Relaxed point defects in SbTlO3 (P-31c)

Each is one defect in a periodic cell, named by the atoms that it adds and removes. Nearby atoms may have rearranged, and its site needn't be the most stable one. Unless it was free, the lattice is the bulk crystal's, which may come from another functional.

One interstitial Sb atom (O48Sb17Tl16, charge +4, atomic moments summing to 0.9 μB), loosely relaxed in r2SCAN+rVV10:
81
Lattice="10.6446 0 0 5.3223 9.2185 0 0 0 14.0462" pbc="T T T"
Tl 7.922 1.509 0.734
Tl 10.692 6.105 0.738
Tl 5.327 6.213 0.734
O 8.978 3.288 2.382
O 6.337 4.41 2.38
O 8.629 6.134 2.381
O 13.95 6.159 2.384
O 11.661 7.886 2.381
O 14.303 9.005 2.383
O 5.964 1.535 2.461
O 11.45 1.539 2.461
O 3.589 3.143 2.463
O 11.655 4.4 2.46
O 6.329 7.897 2.46
O 8.91 9.148 2.462
Sb 2.66 1.538 3.513
Sb 5.404 3.12 3.511
Sb 10.564 3.122 3.51
Sb 7.979 4.61 3.51
Sb 13.306 4.701 3.512
Sb 7.98 7.589 3.511
Sb 13.303 7.684 3.511
Sb 10.722 9.172 3.51
Sb 15.888 9.178 3.511
O 4.517 1.537 4.56
O 10.001 1.539 4.562
O 12.376 3.147 4.562
O 6.988 3.284 4.641
O 4.312 4.398 4.562
O 9.625 4.413 4.638
O 7.331 6.134 4.641
O 12.662 6.158 4.641
O 9.633 7.894 4.561
O 14.946 7.892 4.64
O 12.305 9.004 4.642
O 7.053 9.148 4.562
Tl 8.042 1.508 6.288
Tl 5.267 6.109 6.287
Tl 10.634 6.21 6.284
Tl 2.648 1.533 7.086
Tl 13.303 7.679 7.949
Tl 5.446 3.115 7.964
Tl 10.538 3.163 7.965
Tl 7.962 7.547 7.965
O 3.672 0.234 9.407
O 9.002 0.219 9.421
O 1.03 1.308 9.408
O 6.326 1.325 9.438
O 3.279 3.059 9.406
O 8.587 3.069 9.417
O 11.653 4.814 9.436
O 6.348 4.851 9.417
O 3.672 5.918 9.422
O 9.011 5.9 9.42
O 5.969 7.682 9.436
O 11.271 7.682 9.421
Sb 2.661 1.533 10.536
Sb 7.983 1.522 10.536
Sb 2.661 4.61 10.535
Sb 7.982 4.606 10.536
Sb 5.311 6.149 10.535
Sb 10.654 6.148 10.536
Sb 10.648 9.213 10.536
Sb 15.963 9.214 10.535
O 6.964 0.218 11.649
O 9.64 1.325 11.634
O 4.313 4.813 11.633
O 9.999 7.681 11.636
O 1.649 0.234 11.664
O 4.292 1.306 11.665
O 2.042 3.059 11.665
O 7.377 3.068 11.655
O 9.618 4.85 11.653
O 6.953 5.899 11.654
O 12.291 5.916 11.65
O 4.693 7.683 11.65
Tl 10.521 3.118 13.106
Tl 5.421 3.157 13.107
Tl 8.009 7.542 13.105
Tl 13.303 7.678 13.122
Tl 2.656 1.522 13.987

One interstitial Sb atom (O48Sb17Tl16, charge +2, atomic moments summing to 0.6 μB), loosely relaxed in r2SCAN+rVV10:
81
Lattice="10.6446 0 0 5.3223 9.2185 0 0 0 14.0462" pbc="T T T"
Tl 3.36 1.609 0.638
Sb 0.653 0.25 0.658
Tl 5.149 5.928 0.795
Tl 10.635 6.153 0.832
Tl 7.864 1.53 0.857
O 6.291 4.357 2.347
O 11.627 4.367 2.337
O 8.523 6.187 2.306
O 6.224 8.083 2.265
O 11.131 1.438 2.37
O 5.868 1.525 2.377
O 3.67 3.326 2.356
O 8.953 3.299 2.36
O 13.892 6.154 2.409
O 11.59 7.897 2.407
O 8.946 9.03 2.38
O 14.238 9.024 2.52
Sb 7.922 4.642 3.444
Sb 5.287 3.079 3.512
Sb 10.579 3.135 3.48
Sb 13.262 4.589 3.481
Sb 13.207 7.643 3.543
Sb 7.939 7.706 3.454
Sb 10.59 9.215 3.526
Sb 10.498 0.001 3.703
O 12.25 3.229 4.538
O 7.206 6.187 4.492
O 4.655 1.544 4.618
O 9.972 1.625 4.647
O 6.944 3.323 4.587
O 4.25 4.377 4.608
O 9.577 4.473 4.551
O 12.579 6.09 4.607
O 9.542 7.903 4.598
O 6.895 8.972 4.595
O 14.857 7.848 4.707
O 12.213 8.969 4.653
Tl 2.657 1.559 6.169
Tl 7.866 1.575 6.204
Tl 5.324 6.049 6.203
Tl 10.589 6.163 6.181
Tl 5.306 3.051 7.936
Tl 10.684 3.058 7.9
Tl 13.317 7.65 7.897
Tl 7.999 7.692 7.905
O 9.032 0.177 9.423
O 1.043 1.304 9.449
O 6.358 1.307 9.43
O 8.656 3.041 9.404
O 6.361 4.799 9.432
O 11.69 4.812 9.433
O 3.705 5.917 9.44
O 9.029 5.92 9.431
O 6.007 7.661 9.443
O 11.303 7.676 9.44
O 3.69 0.203 9.454
O 3.317 3.058 9.45
Sb 8.023 1.5 10.512
Sb 2.69 4.602 10.544
Sb 8.028 4.581 10.501
Sb 5.356 6.127 10.534
Sb 10.682 6.134 10.53
Sb 5.355 9.195 10.534
Sb 10.668 9.21 10.541
Sb 2.685 1.526 10.558
O 6.995 0.209 11.643
O 9.661 1.293 11.644
O 7.429 3.049 11.628
O 9.671 4.8 11.638
O 7.01 5.877 11.645
O 1.667 0.214 11.685
O 4.344 1.315 11.664
O 2.056 3.068 11.672
O 4.343 4.815 11.652
O 12.318 5.915 11.654
O 4.744 7.661 11.667
O 10.025 7.662 11.655
Tl 5.508 3.15 13.029
Tl 10.663 3.104 13.073
Tl 8.055 7.566 13.056
Tl 13.312 7.686 13.144

O in place of one Tl atom (O49Sb16Tl15, charge +1), loosely relaxed in r2SCAN+rVV10:
80
Lattice="10.6446 0 0 5.3223 9.2185 0 0 0 14.0462" pbc="T T T"
Tl 2.659 1.502 1.038
Tl 7.848 1.478 1.062
Tl 5.244 6.111 1.054
Tl 10.607 6.137 1.057
O 11.233 1.469 2.548
O 3.585 3.249 2.614
O 8.903 3.2 2.57
O 6.24 4.337 2.592
O 11.583 4.347 2.631
O 8.575 6.055 2.581
O 13.864 6.118 2.591
O 6.293 7.824 2.615
O 11.574 7.86 2.609
O 8.937 8.944 2.616
O 14.233 8.956 2.572
O 5.84 1.483 2.695
Sb 15.889 9.152 3.648
Sb 10.56 2.992 3.651
Sb 5.223 3.05 3.735
Sb 7.898 4.525 3.687
Sb 13.241 4.595 3.706
Sb 7.958 7.588 3.691
Sb 13.218 7.652 3.718
Sb 10.567 9.136 3.77
O 10.021 1.461 4.792
O 6.865 3.247 4.829
O 12.243 3.188 4.806
O 9.54 4.254 4.8
O 4.212 4.351 4.84
O 7.306 6.079 4.803
O 12.595 6.097 4.822
O 14.898 7.856 4.784
O 6.924 8.967 4.788
O 12.225 8.976 4.842
O 4.457 1.483 4.86
O 9.554 7.826 4.852
Tl 2.446 1.453 6.016
Tl 5.321 6.145 6.353
Tl 8.224 1.701 6.5
Tl 10.58 5.794 6.488
O 11.72 1.889 7.738
Tl 13.24 7.699 7.703
Tl 5.321 3.049 7.752
Tl 8.085 7.852 7.847
O 1.261 1.228 8.982
O 9.038 0.284 9.219
O 8.646 3.155 9.235
O 11.685 4.951 9.25
O 5.99 7.69 9.238
O 3.82 0.357 9.259
O 6.401 1.392 9.295
O 3.374 3.186 9.266
O 6.343 4.848 9.272
O 3.701 6.011 9.279
O 8.981 6.074 9.294
O 11.299 7.763 9.28
Sb 8.019 4.658 10.345
Sb 5.318 9.209 10.306
Sb 5.43 0.071 10.423
Sb 8.065 1.64 10.357
Sb 2.819 1.66 10.37
Sb 13.293 4.71 10.356
Sb 5.341 6.16 10.387
Sb 10.674 6.216 10.381
O 1.689 0.313 11.26
O 9.763 1.399 11.395
O 2.014 3.122 11.424
O 7.095 0.285 11.489
O 4.389 1.388 11.535
O 7.432 3.135 11.519
O 4.3 4.876 11.496
O 9.653 4.905 11.47
O 6.991 5.96 11.48
O 12.306 5.995 11.523
O 4.74 7.733 11.483
O 10.064 7.765 11.512
Tl 10.638 3.144 12.988
Tl 5.415 3.177 13.033
Tl 7.996 7.709 12.955
Tl 13.333 7.693 13.035

O in place of one Tl atom (O49Sb16Tl15, charge -1), loosely relaxed in r2SCAN+rVV10:
80
Lattice="10.6446 0 0 5.3223 9.2185 0 0 0 14.0462" pbc="T T T"
Tl 2.737 1.505 0.971
Tl 8.022 1.514 0.958
Tl 5.368 6.147 0.965
Tl 10.649 6.165 0.973
O 6.021 1.517 2.441
O 11.333 1.526 2.409
O 3.741 3.284 2.445
O 9.044 3.292 2.435
O 6.387 4.382 2.439
O 11.716 4.388 2.424
O 6.419 7.898 2.446
O 11.727 7.889 2.448
O 14.391 8.981 2.447
O 8.663 6.128 2.466
O 13.998 6.145 2.451
O 9.088 8.973 2.459
Sb 10.697 3.061 3.53
Sb 2.72 4.602 3.549
Sb 5.395 3.05 3.571
Sb 8.022 4.588 3.582
Sb 8.06 7.679 3.582
Sb 13.367 7.683 3.584
Sb 5.396 9.212 3.556
Sb 10.734 9.205 3.599
O 10.115 1.529 4.647
O 12.331 3.302 4.643
O 4.743 1.522 4.653
O 7.01 3.309 4.688
O 4.358 4.374 4.665
O 9.69 4.37 4.657
O 7.4 6.146 4.682
O 12.737 6.125 4.676
O 9.705 7.869 4.685
O 15.045 7.871 4.652
O 7.044 9.009 4.668
O 12.364 8.965 4.697
Tl 5.34 6.122 6.174
Tl 2.679 1.679 6.287
Tl 10.66 6.03 6.258
Tl 9.068 1.836 6.978
Tl 5.428 3.037 7.733
Tl 13.205 7.734 7.782
Tl 7.797 7.805 7.767
O 0.734 1.013 7.912
O 11.425 1.388 9.349
O 3.233 3.095 9.319
O 11.588 4.921 9.285
O 3.616 5.974 9.347
O 3.557 0.243 9.374
O 6.226 1.357 9.428
O 8.502 3.071 9.413
O 6.259 4.844 9.383
O 8.883 5.988 9.386
O 5.859 7.709 9.432
O 11.188 7.744 9.365
O 8.828 0.2 9.463
Sb 2.592 1.596 10.449
Sb 13.196 4.65 10.39
Sb 10.564 6.165 10.433
Sb 5.219 0.021 10.5
Sb 7.917 4.637 10.479
Sb 5.238 6.132 10.497
Sb 15.8 9.191 10.543
Sb 7.863 1.584 10.553
O 1.52 0.312 11.541
O 1.882 3.113 11.502
O 4.189 1.343 11.601
O 9.525 1.327 11.646
O 4.188 4.811 11.556
O 9.569 4.853 11.58
O 6.882 5.936 11.613
O 12.212 5.954 11.556
O 9.925 7.693 11.587
O 6.84 0.263 11.652
O 7.269 3.131 11.654
O 4.592 7.654 11.653
Tl 5.24 3.123 13.136
Tl 10.596 3.131 13.121
Tl 7.914 7.715 13.094
Tl 13.175 7.656 13.145

O in place of one Tl atom (O49Sb16Tl15, charge -3), loosely relaxed in r2SCAN+rVV10:
80
Lattice="10.6446 0 0 5.3223 9.2185 0 0 0 14.0462" pbc="T T T"
Tl 2.672 1.53 0.941
Tl 7.97 1.534 0.939
Tl 5.322 6.147 0.925
Tl 10.641 6.161 0.938
O 11.234 1.534 2.329
O 9.009 3.334 2.331
O 11.678 4.359 2.331
O 13.904 6.141 2.346
O 6.346 7.934 2.347
O 5.989 1.505 2.433
O 3.748 3.297 2.36
O 6.351 4.366 2.353
O 8.571 6.212 2.358
O 11.61 7.887 2.432
O 14.282 8.93 2.357
O 9.005 9.047 2.434
Sb 5.372 3.054 3.539
Sb 10.641 3.075 3.502
Sb 2.681 4.582 3.462
Sb 7.993 4.648 3.463
Sb 13.26 7.646 3.536
Sb 7.969 7.74 3.539
Sb 15.928 9.214 3.461
Sb 5.32 0.001 3.617
O 9.902 1.522 4.491
O 12.351 3.214 4.496
O 9.665 4.488 4.495
O 7.018 3.356 4.613
O 4.346 4.424 4.569
O 12.7 6.073 4.611
O 7.293 6.167 4.569
O 14.959 7.849 4.566
O 6.886 9.014 4.611
O 4.71 1.572 4.654
O 9.585 7.906 4.653
O 12.311 8.964 4.652
Tl 5.316 6.147 6.105
Tl 1.897 1.915 6.728
Tl 8.664 2.014 6.705
Tl 10.714 5.284 6.733
O 10.633 3.06 6.763
Tl 5.333 2.916 7.731
Tl 13.171 7.75 7.735
Tl 8.115 7.756 7.73
O 1.039 1.289 9.434
O 8.592 3.068 9.437
O 6.329 4.806 9.409
O 11.671 4.854 9.439
O 3.664 5.944 9.409
O 5.984 7.681 9.407
O 3.69 0.201 9.465
O 8.97 0.185 9.454
O 6.323 1.317 9.466
O 3.34 3.062 9.453
O 8.989 5.97 9.456
O 11.293 7.695 9.469
Sb 2.654 1.534 10.542
Sb 7.995 1.546 10.544
Sb 7.987 4.603 10.512
Sb 13.304 4.61 10.512
Sb 5.326 6.145 10.49
Sb 10.655 6.134 10.548
Sb 5.331 9.217 10.509
Sb 5.328 0 10.577
O 4.31 4.841 11.625
O 6.961 5.915 11.627
O 4.707 7.676 11.628
O 1.641 0.216 11.669
O 6.975 0.238 11.684
O 4.297 1.307 11.681
O 9.642 1.306 11.651
O 2.038 3.079 11.653
O 7.361 3.082 11.675
O 9.624 4.828 11.654
O 12.302 5.914 11.676
O 10.033 7.673 11.686
Tl 5.322 3.096 13.166
Tl 10.65 3.068 13.172
Tl 7.963 7.665 13.165
Tl 13.335 7.67 13.166

O in place of one Tl atom (O49Sb16Tl15, charge -2, atomic moments summing to 0.8 μB), loosely relaxed in r2SCAN+rVV10:
80
Lattice="10.6446 0 0 5.3223 9.2185 0 0 0 14.0462" pbc="T T T"
Tl 2.716 1.507 0.967
Tl 7.937 1.508 0.966
Tl 5.327 6.147 0.974
Tl 10.641 6.209 0.965
O 11.254 1.517 2.371
O 3.719 3.291 2.436
O 8.993 3.325 2.376
O 6.339 4.373 2.44
O 11.685 4.384 2.373
O 8.605 6.181 2.445
O 13.926 6.158 2.434
O 6.356 7.91 2.438
O 14.298 8.969 2.442
O 5.975 1.51 2.497
O 11.63 7.902 2.497
O 9.015 9.026 2.499
Sb 10.647 3.074 3.477
Sb 2.678 4.598 3.528
Sb 7.989 4.628 3.539
Sb 15.952 9.211 3.535
Sb 5.348 3.051 3.601
Sb 7.993 7.713 3.604
Sb 13.278 7.674 3.6
Sb 5.326 0.001 3.679
O 9.999 1.551 4.586
O 12.296 3.263 4.575
O 4.326 4.412 4.648
O 9.654 4.393 4.593
O 14.966 7.873 4.649
O 4.695 1.564 4.725
O 7.004 3.333 4.679
O 12.691 6.095 4.672
O 7.323 6.15 4.655
O 9.608 7.894 4.727
O 6.92 9.01 4.677
O 12.314 8.978 4.728
Tl 5.318 6.143 6.189
Tl 2.092 1.786 6.6
Tl 8.482 1.936 6.611
Tl 10.733 5.581 6.58
O 10.652 3.116 6.894
Tl 5.31 2.961 7.749
Tl 8.067 7.719 7.757
Tl 13.227 7.749 7.753
O 3.683 0.21 9.394
O 8.972 0.191 9.392
O 1.036 1.282 9.358
O 6.327 1.308 9.398
O 3.325 3.062 9.388
O 8.58 3.062 9.366
O 6.323 4.81 9.356
O 11.666 4.86 9.359
O 3.666 5.938 9.355
O 8.982 5.957 9.393
O 5.968 7.674 9.355
O 11.278 7.688 9.397
Sb 0.007 0.002 10.455
Sb 2.645 1.533 10.48
Sb 7.99 1.544 10.488
Sb 7.982 4.595 10.457
Sb 13.291 4.61 10.451
Sb 5.319 6.141 10.452
Sb 10.648 6.128 10.483
Sb 10.643 9.214 10.507
O 1.64 0.213 11.609
O 6.971 0.226 11.614
O 4.294 1.311 11.61
O 9.638 1.307 11.595
O 2.022 3.076 11.589
O 7.352 3.075 11.615
O 4.296 4.834 11.575
O 9.621 4.82 11.594
O 6.959 5.908 11.579
O 12.292 5.914 11.612
O 4.7 7.679 11.578
O 10.017 7.669 11.613
Tl 5.316 3.096 13.097
Tl 10.645 3.068 13.109
Tl 7.957 7.66 13.097
Tl 13.331 7.662 13.098

O in place of one Sb atom (O49Sb15Tl16, charge +1, atomic moments summing to 1.7 μB), loosely relaxed in r2SCAN+rVV10:
80
Lattice="10.6446 0 0 5.3223 9.2185 0 0 0 14.0462" pbc="T T T"
Tl 8.042 1.612 0.864
Tl 5.397 5.983 0.916
Tl 2.747 1.627 1.015
Tl 10.795 6.012 1.221
O 11.32 1.403 1.913
O 14.364 8.929 2.174
O 6.487 7.812 2.313
O 3.822 3.339 2.4
O 11.756 4.486 2.404
O 14.05 6.157 2.422
O 11.71 7.911 2.408
O 9.106 9.025 2.384
O 6.078 1.601 2.459
O 6.581 4.423 2.561
O 8.835 6.107 2.641
O 8.964 3.155 2.783
Sb 0.102 0.055 3.168
Sb 5.415 0.053 3.513
O 10.129 2.761 3.519
Sb 2.687 4.609 3.516
Sb 8.068 7.738 3.517
Sb 13.419 7.721 3.459
Sb 5.433 3.151 3.57
Sb 8.096 4.678 3.877
O 9.831 1.563 4.243
O 7.029 9.204 4.405
O 15.092 8.083 4.475
O 4.742 1.577 4.624
O 12.444 3.302 4.63
O 4.387 4.476 4.608
O 12.779 6.228 4.627
O 12.403 9.052 4.573
O 7.339 6.328 4.717
O 9.701 7.994 4.656
O 6.951 3.361 4.859
O 9.533 4.52 5.153
Tl 2.643 1.713 5.823
Tl 10.77 6.193 5.981
Tl 5.221 6.29 6.116
Tl 8.061 1.53 6.174
Tl 5.21 3.019 7.906
Tl 10.637 3.033 7.881
Tl 7.922 7.71 7.905
Tl 13.197 7.621 7.955
O 8.925 0.149 9.442
O 3.612 0.177 9.434
O 0.94 1.257 9.448
O 6.273 1.277 9.425
O 3.204 3.018 9.429
O 8.563 3.026 9.411
O 6.244 4.77 9.413
O 11.583 4.788 9.409
O 3.586 5.891 9.435
O 8.912 5.906 9.399
O 5.895 7.635 9.443
O 11.214 7.64 9.424
Sb 2.583 1.478 10.55
Sb 7.927 1.496 10.532
Sb 7.909 4.565 10.503
Sb 13.221 4.555 10.533
Sb 5.249 6.095 10.534
Sb 10.561 6.099 10.519
Sb 10.584 9.178 10.536
Sb 15.901 9.165 10.563
O 6.912 0.173 11.642
O 4.244 1.274 11.645
O 7.264 3.033 11.623
O 4.237 4.762 11.63
O 9.549 4.782 11.616
O 6.904 5.882 11.626
O 12.203 5.865 11.64
O 9.948 7.639 11.635
O 1.593 0.145 11.67
O 9.571 1.285 11.65
O 1.954 3.02 11.655
O 4.598 7.622 11.653
Tl 5.235 3.006 13.126
Tl 10.612 3.085 13.181
Tl 7.984 7.601 13.174
Tl 13.206 7.601 13.164

O in place of one Sb atom (O49Sb15Tl16, charge -1, atomic moments summing to 1.7 μB), loosely relaxed in r2SCAN+rVV10:
80
Lattice="10.6446 0 0 5.3223 9.2185 0 0 0 14.0462" pbc="T T T"
Tl 2.672 1.517 0.839
Tl 10.651 6.346 0.915
Tl 8.126 1.319 0.999
Tl 5.313 6.219 1.216
O 11.276 1.813 1.911
O 6.416 7.838 2.156
O 8.967 3.317 2.28
O 3.705 3.429 2.333
O 5.936 1.531 2.417
O 6.337 4.418 2.39
O 11.687 4.628 2.377
O 8.692 6.135 2.438
O 8.992 8.981 2.362
O 11.703 7.928 2.52
O 14.064 6.292 2.568
O 14.217 9.196 2.747
Sb 10.737 3.064 3.204
Sb 7.864 7.704 3.441
Sb 5.254 -0.001 3.537
Sb 5.303 3.081 3.483
Sb 8.028 4.587 3.484
Sb 13.322 4.685 3.51
Sb 13.331 7.808 3.735
O 10.506 0.242 3.992
O 12.318 3.244 4.444
O 9.681 4.192 4.541
O 10.251 1.427 4.561
O 4.592 1.576 4.583
O 6.978 3.26 4.564
O 4.318 4.406 4.621
O 7.33 6.105 4.578
O 9.509 7.919 4.611
O 6.951 8.983 4.627
O 12.628 6.147 4.662
O 12.102 9.003 4.804
O 14.683 7.913 5.158
Tl 2.568 1.501 6.021
Tl 10.538 6.101 6.024
Tl 8.03 1.5 6.081
Tl 5.403 6.136 6.153
Tl 13.272 7.666 7.849
Tl 5.279 3.004 7.875
Tl 10.67 3.06 7.89
Tl 8.011 7.723 7.871
O 3.686 0.24 9.433
O 9.017 0.207 9.409
O 1.03 1.317 9.427
O 6.352 1.296 9.434
O 3.287 3.08 9.422
O 8.627 3.05 9.417
O 6.315 4.785 9.41
O 11.637 4.826 9.423
O 3.661 5.921 9.404
O 8.969 5.918 9.406
O 5.969 7.666 9.408
O 11.236 7.681 9.415
Sb 8.004 1.51 10.537
Sb 7.971 4.585 10.512
Sb 13.286 4.613 10.529
Sb 5.315 6.125 10.504
Sb 10.611 6.15 10.525
Sb 5.343 9.208 10.517
Sb 2.674 1.546 10.551
Sb 10.648 9.216 10.553
O 1.666 0.203 11.632
O 6.997 0.17 11.636
O 4.339 1.347 11.642
O 9.649 1.292 11.638
O 7.357 3.047 11.633
O 2.02 3.078 11.644
O 4.284 4.842 11.637
O 9.604 4.838 11.628
O 6.944 5.887 11.625
O 12.275 5.942 11.624
O 4.703 7.669 11.62
O 9.985 7.686 11.644
Tl 5.361 3.134 13.228
Tl 7.93 7.643 13.206
Tl 13.381 7.608 13.155
Tl 10.591 3.094 13.255

O in place of one Sb atom (O49Sb15Tl16, charge -3), loosely relaxed in r2SCAN+rVV10:
80
Lattice="10.6446 0 0 5.3223 9.2185 0 0 0 14.0462" pbc="T T T"
Tl 2.893 1.38 0.817
Tl 5.441 5.893 0.932
Tl 10.505 6.241 0.912
Tl 8.083 2.026 1.267
O 0.75 1.223 1.72
O 11.798 4.56 1.835
O 3.702 3.326 2.24
O 14.344 9.075 2.217
O 14.099 6.235 2.314
O 6.424 7.672 2.291
O 11.731 7.98 2.274
O 9.088 8.73 2.281
O 5.86 1.562 2.427
O 6.328 4.38 2.656
O 8.753 5.822 2.746
Sb 0.18 0.064 3.108
Sb 13.138 4.652 3.163
O 8.466 2.771 3.368
Sb 13.386 7.765 3.38
Sb 8.024 7.513 3.487
Sb 10.643 9.174 3.468
Sb 5.159 3.078 3.582
O 10.863 2.91 3.991
Sb 7.896 4.478 4.034
O 7.106 9.036 4.324
O 12.245 3.273 4.419
O 12.591 6.201 4.351
O 15.053 8.108 4.435
O 10.639 1.605 4.523
O 3.947 4.346 4.537
O 12.317 9.024 4.539
O 4.507 1.442 4.555
O 9.667 7.846 4.611
O 7.132 6.247 4.701
O 6.438 3.46 5.05
O 9.057 4.473 5.561
Tl 8.341 1.748 5.748
Tl 2.49 1.455 6
Tl 5.052 6.12 5.962
Tl 10.694 6.07 6.092
Tl 5.349 3.026 7.817
Tl 10.611 3.139 7.831
Tl 13.252 7.784 7.847
Tl 7.96 7.605 7.857
O 3.672 0.228 9.408
O 0.999 1.313 9.437
O 6.366 1.296 9.421
O 3.261 3.097 9.416
O 8.628 3.068 9.434
O 6.344 4.84 9.397
O 3.643 5.946 9.44
O 9.005 5.934 9.429
O 5.949 7.689 9.429
O 8.998 0.212 9.451
O 11.639 4.838 9.473
O 11.276 7.676 9.451
Sb 5.317 0.007 10.528
Sb 2.651 1.554 10.521
Sb 7.989 4.61 10.531
Sb 5.309 6.14 10.517
Sb 10.646 0.005 10.565
Sb 7.999 1.534 10.565
Sb 13.29 4.616 10.567
Sb 10.636 6.149 10.587
O 1.669 0.215 11.64
O 4.317 1.342 11.608
O 7.321 3.079 11.62
O 4.32 4.816 11.635
O 6.956 5.923 11.621
O 9.98 7.71 11.649
O 6.95 0.23 11.663
O 9.623 1.292 11.684
O 2.056 3.069 11.674
O 9.599 4.855 11.672
O 12.295 5.947 11.687
O 4.707 7.669 11.66
Tl 5.363 3.013 13.209
Tl 7.907 7.65 13.205
Tl 13.342 7.766 13.287
Tl 10.85 3.026 13.687

O in place of one Sb atom (O49Sb15Tl16, charge -5), loosely relaxed in r2SCAN+rVV10:
80
Lattice="10.6446 0 0 5.3223 9.2185 0 0 0 14.0462" pbc="T T T"
Tl 10.611 3.134 0.774
Tl 2.851 1.486 0.867
Tl 7.816 1.563 0.925
Tl 10.718 6.303 0.915
Tl 5.267 6.028 0.988
O 0.793 1.306 2.034
O 11.664 4.622 2.329
O 6.342 7.78 2.299
O 9.062 8.891 2.293
O 14.313 9.007 2.293
O 5.852 1.584 2.366
O 8.816 3.136 2.392
O 3.611 3.283 2.447
O 8.725 6.05 2.413
O 13.961 6.119 2.437
O 11.711 7.987 2.362
O 6.352 4.417 2.451
Sb 0.07 0.082 3.307
Sb 7.98 7.593 3.406
Sb 5.322 0.03 3.486
Sb 5.285 3.155 3.528
Sb 13.364 7.688 3.468
Sb 8.142 4.469 3.593
Sb 13.113 4.555 3.576
O 7.044 9.02 4.419
O 7.284 6.141 4.528
O 15.052 7.904 4.463
O 9.974 1.446 4.575
O 4.673 1.544 4.598
O 4.303 4.495 4.584
O 12.66 6.243 4.634
O 9.61 7.932 4.559
O 12.316 9.03 4.573
O 6.909 3.262 4.665
O 12.433 3.384 4.923
O 9.447 4.527 4.991
O 10.398 1.067 5.945
Tl 5.334 6.226 5.96
Tl 2.557 1.471 6.06
Tl 10.599 6.33 6.077
Tl 7.915 1.503 6.222
Tl 10.712 3.324 6.851
Tl 5.277 3.121 7.768
Tl 7.954 7.735 7.794
Tl 13.336 7.676 7.799
O 8.98 0.215 9.37
O 3.683 0.256 9.373
O 1.032 1.336 9.367
O 6.339 1.355 9.367
O 3.329 3.115 9.377
O 8.604 3.103 9.354
O 6.352 4.868 9.357
O 11.683 4.897 9.385
O 3.682 5.952 9.377
O 8.994 6.002 9.373
O 5.952 7.72 9.362
O 11.297 7.721 9.389
Sb 5.33 0.041 10.475
Sb 10.649 0.061 10.475
Sb 2.649 1.588 10.482
Sb 8.01 1.581 10.475
Sb 8.02 4.633 10.466
Sb 13.292 4.634 10.5
Sb 5.335 6.178 10.467
Sb 10.652 6.166 10.498
O 1.679 0.212 11.574
O 6.97 0.26 11.586
O 9.615 1.314 11.599
O 4.323 1.357 11.581
O 2.079 3.105 11.615
O 7.319 3.111 11.571
O 4.322 4.872 11.587
O 9.614 4.902 11.606
O 6.975 5.951 11.576
O 12.324 6.004 11.604
O 4.714 7.712 11.581
O 10.012 7.732 11.59
Tl 5.331 3.118 13.118
Tl 7.974 7.669 13.138
Tl 13.366 7.754 13.144

O in place of one Sb atom (O49Sb15Tl16, charge +2, atomic moments summing to 0.9 μB), loosely relaxed in r2SCAN+rVV10:
80
Lattice="10.6446 0 0 5.3223 9.2185 0 0 0 14.0462" pbc="T T T"
Tl 8.025 1.681 0.863
Tl 5.469 5.933 0.918
Tl 2.831 1.673 1.103
Tl 10.826 6.014 1.212
O 11.404 1.419 1.88
O 14.41 8.988 2.136
O 6.538 7.814 2.305
O 3.89 3.365 2.427
O 11.804 4.504 2.411
O 14.1 6.185 2.415
O 11.745 7.947 2.386
O 9.144 9.06 2.405
O 6.12 1.64 2.477
O 6.643 4.449 2.622
O 8.892 6.125 2.687
O 9.009 3.192 2.829
Sb 0.159 0.073 3.127
Sb 13.463 7.768 3.415
Sb 5.467 0.084 3.517
O 10.181 2.799 3.533
Sb 2.74 4.641 3.513
Sb 8.103 7.754 3.529
Sb 5.498 3.175 3.621
Sb 8.146 4.723 3.947
O 9.902 1.59 4.231
O 1.749 0.018 4.387
O 15.133 8.118 4.432
O 12.479 3.345 4.623
O 4.431 4.512 4.625
O 12.824 6.271 4.604
O 12.452 9.068 4.566
O 4.793 1.596 4.652
O 9.758 8.011 4.659
O 7.364 6.373 4.754
O 7.019 3.379 4.919
O 9.59 4.601 5.223
Tl 2.668 1.754 5.814
Tl 10.862 6.254 5.904
Tl 5.202 6.382 6.119
Tl 8.101 1.481 6.196
Tl 5.182 2.996 7.905
Tl 10.592 3.065 7.87
Tl 7.92 7.636 7.909
Tl 13.105 7.537 8.026
O 3.565 0.146 9.419
O 8.849 0.085 9.417
O 0.878 1.237 9.413
O 6.219 1.238 9.412
O 3.153 3 9.409
O 8.51 2.991 9.419
O 6.204 4.742 9.412
O 11.542 4.779 9.41
O 3.538 5.878 9.438
O 8.874 5.866 9.421
O 5.855 7.603 9.415
O 11.162 7.603 9.426
Sb 2.526 1.453 10.513
Sb 7.868 1.456 10.52
Sb 7.86 4.53 10.518
Sb 13.174 4.526 10.531
Sb 5.221 6.074 10.527
Sb 10.515 6.065 10.547
Sb 10.529 9.147 10.532
Sb 15.849 9.133 10.524
O 1.537 0.125 11.63
O 6.856 0.142 11.637
O 4.183 1.247 11.627
O 9.518 1.245 11.618
O 1.918 2.988 11.644
O 7.19 2.992 11.621
O 4.204 4.727 11.612
O 9.505 4.737 11.631
O 12.167 5.835 11.649
O 6.864 5.857 11.632
O 4.556 7.596 11.631
O 9.899 7.613 11.639
Tl 5.149 2.967 13.061
Tl 10.599 3.022 13.171
Tl 7.92 7.629 13.161
Tl 13.185 7.594 13.16
